Relaxed crystal structures

Cs2TlBiI6 (Fm-3m), relaxed in r2SCAN:
{"group": "Fm-3m", "cell": {"a": 12.725}, "sites": [["Cs", "8c", 0.25, 0.25, 0.25], ["Tl", "4a", 0, 0, 0], ["Bi", "4b", 0.5, 0.5, 0.5], ["I", "24e", 0.2588, 0, 0]]}

Cs2InSbI6 (C2/m), relaxed in r2SCAN:
{"group": "I2/m", "cell": {"a": 8.875, "b": 8.739, "c": 12.378, "beta": 90.28}, "sites": [["Cs", "4i", 0.5045, 0, 0.2498], ["In", "2a", 0, 0, 0], ["Sb", "2c", 0.5, 0.5, 0], ["I", "4i", 0.0526, 0, 0.2577], ["I", "8j", 0.2594, 0.2559, -0.0279]]}

Cs2BiGaI6 (Fm-3m), relaxed in r2SCAN:
{"group": "Fm-3m", "cell": {"a": 12.324}, "sites": [["Cs", "8c", 0.25, 0.25, 0.25], ["Ga", "4a", 0, 0, 0], ["Bi", "4b", 0.5, 0.5, 0.5], ["I", "24e", 0.2501, 0, 0]]}

Cs2BiInI6 (C2/m), relaxed in r2SCAN:
{"group": "I2/m", "cell": {"a": 9.016, "b": 8.785, "c": 12.48, "beta": 90.73}, "sites": [["Cs", "4i", 0.5081, 0, 0.2491], ["In", "2a", 0, 0, 0], ["Bi", "2c", 0.5, 0.5, 0], ["I", "4i", 0.0704, 0, 0.2581], ["I", "8j", 0.2598, 0.2536, -0.0377]]}

Cs2BiInI6 (I4/m), relaxed in r2SCAN:
{"group": "I4/m", "cell": {"a": 8.786, "c": 12.757}, "sites": [["Cs", "4d", 0, 0.5, 0.25], ["Bi", "2a", 0, 0, 0], ["In", "2b", 0, 0, 0.5], ["I", "4e", 0, 0, 0.2433], ["I", "8h", 0.1886, 0.2967, 0]]}

Cs2TlPI6 (Fm-3m), relaxed in r2SCAN:
{"group": "Fm-3m", "cell": {"a": 12.13}, "sites": [["Cs", "8c", 0.25, 0.25, 0.25], ["Tl", "4a", 0, 0, 0], ["P", "4b", 0.5, 0.5, 0.5], ["I", "24e", 0.2691, 0, 0]]}
